Relaxed crystal structures

Sc6IrSb2 (P-62m), relaxed in r2SCAN+rVV10:
{"group": "P-62m", "cell": {"a": 7.659, "c": 3.928}, "sites": [["Sc", "3f", 0.3933, 0, 0], ["Sc", "3g", 0.7605, 0, 0.5], ["Ir", "1a", 0, 0, 0], ["Sb", "2d", "1/3", "2/3", 0.5]]}

LiScSb (P4/nmm), relaxed in r2SCAN+rVV10:
{"group": "P4/nmm", "origin": 2, "cell": {"a": 4.551, "c": 7.19}, "sites": [["Sc", "2a", 0.75, 0.25, 0], ["Li", "2c", 0.25, 0.25, 0.3522], ["Sb", "2c", 0.25, 0.25, 0.746]]}

Sc6ReSb2 (P-62m), relaxed in r2SCAN+rVV10:
{"group": "P-62m", "cell": {"a": 7.572, "c": 4.052}, "sites": [["Sc", "3f", 0.3938, 0, 0], ["Sc", "3g", 0.7653, 0, 0.5], ["Re", "1a", 0, 0, 0], ["Sb", "2d", "1/3", "2/3", 0.5]]}

Sc5Ga2Sb (I4/mcm), relaxed in r2SCAN+rVV10:
{"group": "I4/mcm", "cell": {"a": 7.32, "c": 12.698}, "sites": [["Sc", "4c", 0, 0, 0], ["Sc", "16l", 0.1608, 0.6608, 0.145], ["Ga", "8h", 0.3679, 0.8679, 0], ["Sb", "4a", 0, 0, 0.25]]}

Sc5Ga2Sb (Cmcm), relaxed in r2SCAN+rVV10:
{"group": "Cmcm", "cell": {"a": 14.037, "b": 8.115, "c": 6.017}, "sites": [["Sc", "8e", 0.3238, 0, 0], ["Sc", "4c", 0, 0.2328, 0.25], ["Sc", "8g", 0.1247, 0.8907, 0.25], ["Ga", "8g", 0.302, 0.7041, 0.25], ["Sb", "4c", 0, 0.61, 0.25]]}

Sc10Ge3Sb3 (P-62m), relaxed in r2SCAN+rVV10:
{"group": "P-62m", "cell": {"a": 8.166, "c": 5.897}, "sites": [["Sc", "3f", 0.2434, 0, 0], ["Sc", "3g", 0.7586, 0, 0.5], ["Sc", "4h", "1/3", "2/3", 0.2406], ["Ge", "3f", 0.6131, 0, 0], ["Sb", "3g", 0.3938, 0, 0.5]]}
